Relaxed structures: amorphous SiO2/HfO2 with an oxide layer of 75% Ti and 25% Cs

Each slab has the added oxide between SiO2 below and HfO2 above. Learned potentials melted, quenched and relaxed it. DFT then relaxed only its middle, for up to 12 steps.

A slab (Cs2Hf24O109Si24Ti6), relaxed in r2SCAN:
165
Lattice="10.5 0 0 0 10.5 0 0 0 29" pbc="T T F"
O 6.755 5.609 5.242
O 3.919 6.022 5.233
O 9.316 6.219 5.25
O 10.026 8.776 5.249
O 8.464 3.611 5.417
O 1.366 6.71 5.415
O 8.96 0.891 5.631
Si 8.218 5.173 5.816
Si 10.4 7.28 5.817
O 2.693 2.35 5.929
Si 5.292 5.45 5.916
O 5.055 3.831 5.984
O 0.951 0.298 6.097
Si 9.948 10.167 6.099
Si 8.991 2.382 6.336
Si 2.692 6.386 6.267
O 4.995 1.237 6.624
Si 4.161 2.634 6.601
O 0.071 2.704 6.608
Si 1.38 1.749 6.695
O 3.12 7.67 7.161
O 5.299 9.043 7.235
O 5.401 6.365 7.283
O 2.547 5.173 7.36
O 8.339 5.241 7.435
O 10.437 7.407 7.448
O 9.418 9.768 7.597
Si 5.199 0.071 7.75
O 8.08 2.36 7.69
Si 4.609 7.704 7.818
O 3.86 3.095 8.123
O 1.715 1.569 8.258
Si 9.597 8.398 8.447
O 6.625 0.3 8.458
O 3.906 0.121 8.728
Si 3.162 4.442 8.688
O 8.208 7.57 8.716
Si 8.342 5.941 8.876
Si 7.795 1.344 8.962
Si 2.62 0.843 9.371
O 4.918 7.584 9.433
O 4.329 5.158 9.463
O 9.221 0.773 9.616
O 6.898 5.627 9.604
O 2.084 4.057 9.814
O 10.127 8.774 9.899
O 9.463 5.902 10.043
O 1.477 10.403 9.994
O 7.11 2.186 10.144
Si 5.434 6.14 10.066
Si 10.377 10.321 10.313
O 3.18 1.788 10.556
Si 2.625 3.195 11.092
O 8.527 4.059 11.294
Si 7.519 2.839 11.565
Si 9.213 5.451 11.61
O 5.327 5.972 11.688
O 1.244 2.916 11.927
O 10.345 10.454 11.907
O 3.653 3.973 12.026
O 0.238 5.315 12.137
O 6.154 3.454 12.185
O 8.438 1.864 12.47
Si 5.066 4.586 12.573
O 8.483 6.206 12.89
Si 0.757 4.08 13.01
Ti 0.184 1.313 13.077
O 1.86 1.032 13.67
O 10.192 3.131 13.767
O 1.871 4.574 14.013
Cs 0.897 8.332 14.03
O 6.753 1.499 14.212
O 5.05 4.97 14.15
Ti 8.328 2.409 14.377
O 7.814 4.153 14.383
O 9.796 0.749 14.531
Si 8.435 5.666 14.514
Cs 5.189 7.981 14.83
O 4.391 0.464 15.021
O 3.717 2.931 15.017
O 10.011 5.566 14.991
Ti 2.752 1.312 15.281
Si 5.868 1.014 15.458
O 7.614 6.511 15.586
Ti 1.074 4.877 15.662
Ti 4.778 4.03 15.818
O 2.026 6.357 15.9
O 1.527 0 16.03
O 1.393 2.7 16.044
O 6.617 10.281 16.146
O 8.859 2.416 16.203
Ti 10.385 1.192 16.32
O 5.863 2.457 16.345
O 3.551 4.442 17.209
O 9.31 0.216 17.371
O 6.069 4.754 17.417
O 3.406 1.242 17.485
O 8.65 4.741 17.647
O 0.949 4.757 17.644
O 8.679 8.132 17.633
O 3.39 8.313 17.607
O 6.118 8.073 17.658
O 0.899 8.257 17.734
Hf 7.425 3.093 17.776
Hf 7.536 6.467 17.815
Hf 2.142 6.668 17.915
Hf 7.41 9.735 17.918
O 0.879 1.324 18.047
Hf 2.169 9.968 17.993
Hf 2.212 2.95 18.056
O 6.785 1.188 18.313
O 9.011 2.783 19.139
Hf 4.921 1.185 19.18
Hf 4.898 4.717 19.154
Hf 10.042 4.675 19.195
O 3.67 6.361 19.232
Hf 4.8 8.189 19.163
Hf 10 8.151 19.219
Hf 9.858 0.963 19.348
O 3.792 2.948 19.379
O 8.914 6.415 19.432
O 3.698 10.048 19.383
O 6.322 3.22 19.589
O 6.233 6.37 19.57
O 0.944 6.456 19.614
O 6.138 9.777 19.623
O 8.777 9.819 19.63
O 1.06 3.197 19.699
O 0.915 9.917 19.664
O 5.083 1.204 21.304
O 10.333 1.21 21.302
O 5.087 4.705 21.304
O 10.336 4.711 21.303
O 5.088 8.21 21.307
O 10.34 8.203 21.305
O 2.358 1.204 21.497
O 7.607 1.206 21.501
O 2.361 4.705 21.5
O 7.611 4.706 21.498
O 2.366 8.204 21.498
O 7.613 8.203 21.5
Hf 1.244 2.955 21.785
Hf 6.493 2.956 21.788
Hf 1.246 6.456 21.788
Hf 6.497 6.455 21.789
Hf 1.246 9.953 21.785
Hf 6.494 9.954 21.789
Hf 3.829 1.203 22.887
Hf 9.078 1.205 22.886
Hf 3.829 4.702 22.888
Hf 9.081 4.705 22.888
Hf 3.832 8.204 22.889
Hf 9.083 8.204 22.888
O 2.68 2.953 23.314
O 5.12 2.954 23.256
O 7.93 2.957 23.315
O 10.371 2.958 23.254
O 2.682 6.455 23.318
O 5.123 6.452 23.258
O 7.933 6.455 23.317
O 10.374 6.455 23.26
O 2.681 9.953 23.314
O 5.123 9.956 23.262
O 7.932 9.954 23.315
O 10.373 9.957 23.253

A slab (Cs2Hf24O109Si24Ti6), relaxed in r2SCAN:
165
Lattice="10.5 0 0 0 10.5 0 0 0 29" pbc="T T F"
O 10.09 9.16 5.114
O 9.346 1.275 5.198
O 10.116 6.56 5.184
O 9.196 4.045 5.33
O 2.081 8.043 5.424
Si 0.441 7.893 5.696
O 7.469 5.895 5.864
Si 9.2 10.285 5.89
Si 9.087 5.543 5.975
O 4.703 9.292 6.014
O 7.614 9.796 5.987
Si 9.341 2.633 6.119
O 5.853 1.203 6.18
O 4.55 5.86 6.171
Si 3.198 8.731 6.496
Si 6.062 10.117 6.526
O 5.995 3.833 6.641
Si 6.083 5.442 6.638
O 0.166 2.857 7.021
Si 6.465 2.39 7.123
O 8.076 2.392 7.099
O 2.293 9.936 7.09
O 0.282 7.858 7.337
O 10.027 10.475 7.295
O 1.754 5.787 7.439
Si 3.392 6.002 7.372
O 9.614 5.577 7.552
O 3.493 7.612 7.649
O 3.576 2.252 7.68
Si 1.002 10.329 7.99
O 6.267 6.156 8.081
Si 0.398 6.431 8.148
O 6.15 9.936 8.142
O 3.85 4.76 8.342
O 1.461 1.271 8.571
O 6.029 2.026 8.641
Si 0.568 2.601 8.563
Si 3.275 3.304 8.748
O 1.647 3.621 9.21
Si 6.304 0.573 9.277
O 0.936 9.354 9.274
O 9.788 2.379 9.594
Si 6.469 5.813 9.62
O 6.816 4.21 9.7
O 7.852 0.443 9.833
O 0.472 6.514 9.804
O 4.05 3.18 10.258
O 7.507 6.864 10.281
O 5.19 0.424 10.446
Si 9.068 1.257 10.524
Si 5.424 3.957 10.592
O 5.166 5.607 10.636
Si 1.082 9.838 10.773
O 10.313 0.324 11.137
O 2.536 10.486 11.133
Si 0.476 6.936 11.397
Si 4.1 0.117 11.57
O 0.983 8.469 11.629
O 8.382 1.92 11.834
O 6.009 3.209 11.897
Si 7.844 7.026 11.86
O 9.462 6.921 11.991
Cs 1.522 2.951 12.231
O 4.687 9.293 12.294
O 1.45 6.087 12.439
O 7.284 8.48 12.409
Si 7.252 2.668 12.714
O 7.068 5.944 12.749
O 4.037 1.201 12.806
Si 5.907 8.79 13.224
O 8.156 3.576 13.721
O 6.564 1.774 13.941
O 5.253 7.576 14.034
Si 1.8 5.973 14.084
O 5.408 4.205 14.341
Ti 6.068 5.88 14.316
Cs 0.316 9.395 14.329
Ti 4.754 0.875 14.436
O 6.274 9.928 14.376
O 2.64 4.652 14.54
O 0.321 5.696 14.721
O 2.418 7.309 14.764
Ti 7.747 2.659 15.262
O 3.789 9.982 15.26
O 7.496 5.932 15.418
O 3.966 1.998 15.611
O 8.542 0.952 15.755
O 1.121 1.523 15.815
Hf 4.157 4.157 15.827
O 4.607 6.078 15.847
O 8.585 8.539 15.886
Hf 3.789 7.992 16.11
Ti 7.312 9.708 16.051
O 9.328 3.449 16.166
Ti 10.421 4.966 16.318
O 6.418 2.921 16.43
O 6.051 8.328 16.519
Hf 2.631 0.586 16.833
Ti 8.055 6.91 16.814
Hf 10.008 1.67 16.965
O 9.743 6.391 17.16
O 2.17 9.102 17.171
O 1.107 4.588 17.604
O 7.302 10.191 17.828
O 4.715 4.308 17.939
O 7.515 5.222 17.95
O 4.513 10.079 17.984
O 0.629 0.472 18.056
O 4.132 7.281 18.138
O 3.1 1.738 18.393
Hf 6.589 3.423 18.353
O 8.518 2.139 18.515
O 7.822 7.742 18.52
Hf 5.82 8.586 18.566
O 0.84 7.423 19.157
Hf 0.977 9.385 19.202
Hf 0.817 5.553 19.444
Hf 4.425 5.72 19.426
O 6.037 1.853 19.468
Hf 7.85 0.563 19.585
Hf 4.278 0.745 19.566
Hf 7.707 6.131 19.713
O 2.642 4.962 20.041
O 9.491 5.01 20.038
O 5.886 7.094 19.952
O 9.539 9.919 20.007
O 6.194 4.621 20.072
O 2.657 9.899 20.096
O 6.114 9.897 20.123
O 0.831 0.672 21.737
O 4.343 0.667 21.742
O 7.842 0.671 21.739
O 0.826 5.92 21.734
O 4.342 5.916 21.736
O 7.83 5.922 21.737
O 0.831 3.396 21.928
O 4.334 3.39 21.926
O 7.832 3.395 21.93
O 0.837 8.646 21.924
O 4.339 8.643 21.929
O 7.838 8.644 21.934
Hf 2.583 4.509 22.215
Hf 6.083 4.513 22.22
Hf 9.581 4.514 22.218
Hf 2.588 9.762 22.221
Hf 6.09 9.762 22.223
Hf 9.587 9.766 22.221
Hf 0.832 1.929 23.319
Hf 4.335 1.929 23.321
Hf 7.834 1.928 23.32
Hf 0.834 7.179 23.314
Hf 4.337 7.176 23.318
Hf 7.836 7.176 23.322
O 2.585 0.637 23.688
O 6.091 0.638 23.692
O 9.588 0.638 23.695
O 2.583 3.078 23.746
O 6.08 3.079 23.749
O 9.582 3.08 23.747
O 2.584 5.887 23.68
O 6.085 5.887 23.694
O 9.581 5.888 23.69
O 2.585 8.326 23.746
O 9.59 8.329 23.747
O 6.085 8.328 23.751

A slab (Cs2Hf24O109Si24Ti6), relaxed in r2SCAN:
165
Lattice="10.5 0 0 0 10.5 0 0 0 29" pbc="T T F"
O 8.869 8.301 5.137
O 10.175 5.834 5.258
O 0.759 0.532 5.395
O 0.396 3.266 5.44
O 6.502 7.397 5.384
O 6.655 10.052 5.387
O 6.299 2.237 5.524
O 8.28 4 5.539
O 0.887 8.255 5.699
Si 10.03 7.358 5.825
Si 7.415 8.677 5.782
Si 9.808 4.388 5.933
O 5.803 4.938 5.936
Si 6.811 3.659 6.13
Si 0.844 1.93 6.245
Si 6.358 0.833 6.368
Si 0.954 9.727 6.38
Si 6.037 6.415 6.58
O 2.39 1.992 6.808
O 2.43 9.941 7.048
O 4.859 0.7 7.085
O 4.779 7.23 7.222
O 7.738 0.859 7.267
O 10.222 1.77 7.445
O 9.678 7.114 7.388
O 7.6 8.695 7.424
O 10.159 9.803 7.402
Si 3.263 0.778 7.519
O 9.866 4.404 7.548
O 6.827 3.411 7.727
O 7.197 6.24 7.738
Si 9.21 0.554 7.914
Si 8.287 7.394 8.157
O 2.878 5.903 8.289
O 4.265 3.652 8.546
Si 3.914 7.117 8.565
O 1.589 3.732 8.777
Si 5.819 3.407 9.002
Si 0.02 4.092 9.018
O 3.522 0.693 9.116
Si 2.968 4.476 9.054
O 3.178 8.436 9.136
O 8.752 0.342 9.463
O 5.784 1.926 9.58
O 8.654 7.475 9.711
O 4.838 6.654 9.819
O 10.333 5.446 9.875
O 0.795 7.89 9.877
Si 4.897 0.674 10.039
O 10.067 2.868 10.02
O 6.124 10.039 10.073
O 6.295 4.378 10.205
Si 10.072 6.958 10.363
Si 2.213 8.368 10.451
Si 7.626 0.03 10.617
O 3.16 4.796 10.648
Si 3.988 6.125 11.104
O 2.039 9.741 11.233
O 1.674 1.819 11.448
O 4.175 0.763 11.49
Si 0.135 2.377 11.488
O 2.904 7.279 11.502
O 7.209 1.284 11.592
O 8.457 9.55 11.65
Si 6.372 4.801 11.774
Si 2.615 0.585 11.946
O 7.723 5.612 12.049
O 10.076 7.095 11.969
O 9.745 1.21 12.176
O 5.067 5.72 12.216
O 0.011 3.661 12.462
O 6.34 3.557 12.767
Si 9.171 10.353 12.906
Ti 8.837 6.495 13.157
Ti 6.899 1.912 13.259
O 2.635 0.367 13.557
O 10.43 9.831 13.775
O 7.87 0.12 13.926
O 7.936 7.833 13.937
O 5.284 1.497 13.951
O 5.103 9.01 14.098
O 8.438 2.695 14.338
Ti 10.089 3.607 14.253
O 9.822 5.481 14.285
Cs 1.778 7.286 14.525
O 0.895 2.408 14.741
Ti 4.448 0.077 14.76
Ti 6.84 9.063 14.779
Hf 1.014 0.404 15.136
Cs 3.583 3.612 15.771
O 5.906 0.026 15.94
O 3.012 0.09 16.007
O 9.723 0.77 16.173
O 9.779 3.834 16.323
Hf 8.372 2.361 16.397
O 6.992 8.37 16.41
O 6.588 3.293 16.452
O 0.903 9.365 16.568
O 0.675 6.103 17.614
O 7.862 0.764 17.776
O 4.893 5.513 17.753
Hf 6.466 9.698 17.836
O 1.188 0.978 17.902
Ti 9.914 4.832 17.925
O 8.118 5.802 17.883
Hf 9.965 10.138 17.929
Hf 2.537 9.838 17.961
Hf 6.542 4.446 18.061
O 4.553 0 18.156
O 8.431 3.293 18.354
O 3.112 7.934 18.418
O 8.499 8.855 18.584
O 3.151 2.816 18.942
O 0.366 3.748 19.023
O 0.818 8.96 19.038
O 6.048 8.101 19.054
O 6.08 2.902 19.311
Hf 4.533 6.715 19.26
Hf 1.213 7.018 19.32
Hf 7.946 7.112 19.406
Hf 4.546 1.539 19.472
Hf 7.904 1.784 19.535
Hf 1.359 2.138 19.466
O 9.779 0.843 19.762
O 2.772 0.433 19.943
O 6.408 0.415 19.935
O 6.394 5.71 19.932
O 9.818 6.174 19.857
O 2.789 5.874 19.971
O 4.577 1.747 21.561
O 1.073 1.752 21.562
O 8.082 1.751 21.565
O 1.077 7.003 21.574
O 4.579 6.998 21.57
O 8.085 7 21.569
O 1.08 4.475 21.769
O 4.577 4.471 21.759
O 8.082 4.474 21.764
O 1.081 9.722 21.761
O 4.582 9.72 21.756
O 8.085 9.723 21.759
Hf 2.832 0.337 22.041
Hf 6.333 0.338 22.044
Hf 9.832 0.342 22.047
Hf 2.83 5.589 22.057
Hf 6.329 5.588 22.05
Hf 9.831 5.591 22.058
Hf 4.577 3 23.147
Hf 1.079 3 23.151
Hf 8.079 3.002 23.151
Hf 1.082 8.256 23.156
Hf 4.583 8.254 23.151
Hf 8.084 8.254 23.152
O 2.827 1.706 23.512
O 6.329 1.707 23.517
O 9.829 1.709 23.522
O 2.832 6.961 23.528
O 6.334 6.958 23.522
O 9.831 6.961 23.532
O 2.831 4.148 23.584
O 6.326 4.149 23.574
O 9.829 4.151 23.584
O 2.834 9.403 23.575
O 6.333 9.4 23.573
O 9.833 9.405 23.579

A slab (Cs2Hf24O109Si24Ti6), relaxed in r2SCAN:
165
Lattice="10.5 0 0 0 10.5 0 0 0 29" pbc="T T F"
O 4.819 0.511 5.216
O 2.461 5.691 5.38
O 5.513 8.206 5.368
O 2.208 0.648 5.545
O 7.657 6.452 5.522
O 1.726 8.403 5.483
O 7.354 10.024 5.484
O 10.147 10.12 5.457
O 3.628 3.132 5.571
O 5.112 5.533 5.557
O 10.402 6.494 5.75
Si 5.764 9.775 5.812
Si 3.611 1.467 5.893
Si 3.704 4.766 5.983
Si 6.106 6.777 5.96
Si 1.471 6.856 6.018
Si 1.202 9.896 5.963
Si 8.765 9.824 6.301
Si 8.962 6.721 6.492
O 8.879 8.307 6.897
O 5.441 9.821 7.419
O 8.666 0.412 7.491
O 3.866 1.414 7.494
O 8.414 3.063 7.638
O 3.632 4.993 7.604
O 1.766 6.825 7.627
O 6.324 6.992 7.566
O 1.096 9.805 7.567
O 8.94 5.704 7.772
Si 5.03 0.634 8.31
Si 7.987 1.631 8.288
O 6.371 1.542 8.361
Si 3.048 6.274 8.448
Si 8.961 4.293 8.569
O 4.09 7.516 8.647
O 1.028 1.553 8.94
O 0.04 3.918 8.929
Si 5.65 7.457 8.946
Si 1.113 10.441 9.021
O 4.499 0.913 9.81
O 8.469 1.287 9.809
Si 1.068 2.901 9.832
O 5.988 8.827 9.752
O 2.402 9.874 9.768
O 10.33 9.883 9.805
O 7.965 4.298 9.867
O 2.542 5.895 9.976
O 5.892 6.246 9.989
O 2.731 2.973 10.28
Si 9.067 10.458 10.578
Si 4.204 2.236 10.714
O 5.613 3.151 10.687
O 8.203 9.138 10.848
Si 7.066 3.791 11.14
O 0.23 2.817 11.216
Si 6.641 9.047 11.238
Si 2.525 9.586 11.364
Si 2.603 6.458 11.529
Si 5.715 6.299 11.598
O 2.143 8.018 11.575
O 4.037 9.741 11.81
O 9.374 0.614 12.024
O 4.161 6.196 12.015
O 1.53 0.087 12.148
O 8.153 2.987 12.082
O 6.617 5.049 12.111
O 6.382 7.692 12.12
O 6.351 10.4 12.067
Si 9.593 2.224 12.204
O 4.153 1.689 12.252
O 1.633 5.883 12.705
Si 4.906 0.27 12.822
O 10.323 2.118 13.652
Ti 0.697 0.077 13.838
O 0.194 8.861 13.767
Ti 1.245 7.327 14.032
O 4.71 9.589 14.042
O 5.739 1.132 14.121
Cs 2.899 3.587 14.36
O 2.787 7.891 14.6
O 2.252 0.092 14.713
Cs 8.323 5.843 14.73
O 8.004 2.865 15.107
Ti 6.052 9.528 15.26
Ti 6.466 2.023 15.524
Ti 9.727 2.358 15.525
O 0.534 6.872 15.601
O 10.402 0.585 15.687
O 0.309 3.694 15.839
Ti 3.091 9.336 15.803
O 6.299 7.845 15.877
O 5.393 3.386 16.135
O 7.077 0.309 16.171
O 4.766 9.956 16.51
O 2.682 7.993 17.214
O 2.341 10.279 17.289
O 9.559 2.192 17.483
O 7.273 5.518 17.644
O 9.886 5.551 17.647
Hf 0.776 7.101 17.631
Hf 0.463 0.463 17.675
O 1.95 5.322 17.687
O 1.696 2.185 17.77
O 10.47 8.984 17.836
O 6.771 2.074 17.863
Hf 0.49 3.852 17.938
Hf 6.239 7.323 17.888
O 7.531 8.997 17.945
Hf 5.883 4.019 17.996
Hf 6.087 0.038 18.137
O 4.803 5.884 18.217
O 5.019 8.684 18.771
O 4.343 0.608 18.968
Hf 3.076 9.166 18.958
O 4.259 3.576 19.077
O 9.64 0.416 19.293
Hf 2.981 1.995 19.292
Hf 8.39 2.087 19.252
Hf 3.141 5.424 19.251
Hf 8.613 5.563 19.276
Hf 8.916 8.969 19.351
O 9.631 3.745 19.486
O 9.873 7.196 19.475
O 2.166 7.304 19.599
O 1.829 0.253 19.717
O 7.105 3.849 19.711
O 7.26 7.191 19.721
O 7.157 0.356 19.796
O 1.823 3.828 19.756
O 3.084 2.043 21.375
O 8.337 2.043 21.392
O 3.08 5.541 21.374
O 8.332 5.547 21.392
O 3.086 9.056 21.375
O 8.341 9.053 21.393
O 0.555 2.043 21.579
O 5.811 2.045 21.585
O 0.552 5.542 21.575
O 5.807 5.547 21.578
O 0.558 9.045 21.58
O 5.812 9.048 21.584
Hf 1.672 0.295 21.861
Hf 6.926 0.296 21.878
Hf 1.668 3.793 21.858
Hf 6.922 3.796 21.874
Hf 1.667 7.294 21.857
Hf 6.922 7.296 21.875
Hf 4.332 2.044 22.965
Hf 9.589 2.041 22.975
Hf 4.33 5.544 22.963
Hf 9.586 5.541 22.974
Hf 4.334 9.048 22.963
Hf 9.591 9.043 22.975
O 3.041 0.3 23.336
O 3.037 3.796 23.331
O 8.291 3.794 23.348
O 3.038 7.297 23.326
O 8.292 7.296 23.349
O 0.238 0.292 23.395
O 5.481 0.295 23.397
O 8.295 0.295 23.354
O 0.234 3.792 23.393
O 5.477 3.798 23.392
O 0.234 7.289 23.39
O 5.477 7.295 23.394

A slab (Cs2Hf24O109Si24Ti6), relaxed in r2SCAN:
165
Lattice="10.5 0 0 0 10.5 0 0 0 29" pbc="T T F"
O 3.032 5.545 5.084
O 1.016 7.548 5.118
O 3.666 2.724 5.16
O 10.329 9.98 5.309
O 8.821 7.913 5.385
O 4.324 0.111 5.545
O 6.169 8.656 5.508
O 1.853 0.997 5.691
O 6.963 6.157 5.748
O 3.54 8.05 5.746
O 9.912 2.078 5.805
Si 3.625 4.202 5.85
Si 2.386 6.914 5.765
Si 10.304 8.427 5.787
Si 3.38 1.358 6.012
Si 0.332 0.782 6.127
Si 7.364 7.682 6.052
Si 4.714 9.126 6.09
O 7.902 3.769 6.237
O 5.187 4.408 6.217
O 10.488 4.592 6.529
Si 6.7 4.818 6.594
Si 9.413 3.357 6.672
O 2.556 3.998 7.073
O 1.871 6.428 7.249
O 10.494 8.426 7.417
Si 1.29 4.928 7.485
O 3.558 1.579 7.619
O 0.295 0.471 7.731
O 7.48 7.823 7.652
O 4.841 9.188 7.691
O 9.469 2.91 8.233
O 6.757 5.049 8.206
Si 10.331 9.633 8.506
O 8.742 9.808 8.711
O 4.723 3.605 8.833
Si 4.141 2.08 9.004
O 0.828 4.725 9.004
Si 7.882 8.505 9.053
Si 5.149 9.734 9.207
O 5.199 0.872 9.35
Si 10.051 3.784 9.467
Si 5.863 4.532 9.488
O 6.51 9.009 9.737
O 8.85 7.48 9.915
O 0.561 9.407 9.917
O 2.904 2.196 10.018
O 8.964 4.84 10.02
O 5.189 5.845 10.224
O 4.065 9.22 10.323
O 0.207 2.749 10.477
O 6.556 3.686 10.715
Si 8.758 6.189 10.904
Si 1.656 2.281 11.023
Cs 1.981 6.704 11.337
Si 0.05 10.193 11.311
O 9.114 0.235 11.398
O 1.375 0.758 11.522
O 7.333 6.457 11.568
Si 5.752 6.3 11.7
Si 4.422 9.155 11.924
O 2.034 3.349 12.17
O 9.729 5.915 12.195
O 5.105 7.68 12.196
Si 6.548 3.718 12.376
O 5.282 10.464 12.354
O 0.482 9.27 12.606
O 5.596 5.035 12.719
O 8.091 3.902 12.905
O 3.137 9.147 12.862
O 5.806 2.427 13.016
Si 4.883 1.143 13.445
O 3.267 1.407 13.537
Si 9.305 4.91 13.472
Ti 1.758 10.288 13.479
Ti 1.719 2.807 13.914
O 0.177 4.203 14.045
O 0.739 1.392 14.065
Cs 8.496 10.388 14.324
O 8.643 5.785 14.652
O 5.297 0.547 14.893
O 1.567 9.568 15.075
O 1.272 6.488 15.439
O 2.309 3.588 15.51
Ti 1.078 4.795 16.043
Ti 1.334 8.134 16.211
Hf 4.768 9.705 16.261
Hf 8.175 5.368 16.543
O 6.771 4.109 16.556
O 9.924 4.239 16.644
O 3.268 8.42 16.567
O 6.448 8.964 16.733
O 10.145 8.518 16.752
O 1.654 4.899 17.925
O 7.848 6.918 17.872
O 4.338 10.334 18.041
O 8.372 2.026 18.163
O 4.795 2.312 18.183
O 1.442 7.512 18.175
O 1.316 2.338 18.297
O 1.335 9.938 18.336
O 4.77 4.816 18.399
Hf 6.463 3.451 18.483
O 8.351 4.549 18.508
Ti 6.84 8.45 18.516
O 8.472 9.513 18.518
Hf 9.971 3.215 18.597
Hf 3.119 3.425 18.606
O 4.989 7.8 18.57
Ti 10.29 8.769 18.608
Hf 3.115 8.643 18.694
Hf 8.29 0.686 19.729
Hf 1.373 6.016 19.7
O 10.044 7.193 19.704
Hf 1.34 0.848 19.803
Hf 4.845 0.865 19.755
Hf 8.347 6.042 19.83
Hf 4.95 6.185 19.835
O 6.595 1.925 19.96
O 3.108 1.959 20.043
O 6.478 9.888 20.014
O 10.033 1.856 20.088
O 3.072 7.121 20.066
O 6.776 7.251 20.118
O 2.923 4.599 20.229
O 10.243 4.634 20.153
O 6.563 4.693 20.227
O 10.185 9.886 20.241
O 3.125 9.934 20.273
O 1.343 0.541 21.892
O 4.85 0.543 21.887
O 8.353 0.537 21.896
O 1.339 5.789 21.892
O 4.848 5.788 21.888
O 8.344 5.787 21.892
O 1.343 3.264 22.081
O 4.846 3.267 22.081
O 8.344 3.26 22.081
O 1.347 8.516 22.084
O 4.851 8.518 22.072
O 8.353 8.513 22.084
Hf 3.094 4.384 22.374
Hf 6.597 4.385 22.375
Hf 10.092 4.383 22.374
Hf 3.1 9.636 22.37
Hf 6.604 9.636 22.37
Hf 10.1 9.636 22.381
Hf 1.345 1.8 23.473
Hf 4.847 1.801 23.471
Hf 8.345 1.799 23.477
Hf 8.346 7.048 23.474
Hf 1.344 7.05 23.473
Hf 4.847 7.053 23.465
O 3.101 0.512 23.838
O 6.598 0.512 23.84
O 3.095 5.764 23.838
O 6.597 5.762 23.844
O 10.094 5.759 23.844
O 10.1 0.511 23.853
O 3.095 2.952 23.901
O 6.595 2.953 23.905
O 10.094 2.951 23.901
O 3.1 8.203 23.895
O 6.595 8.204 23.896
O 10.097 8.201 23.909
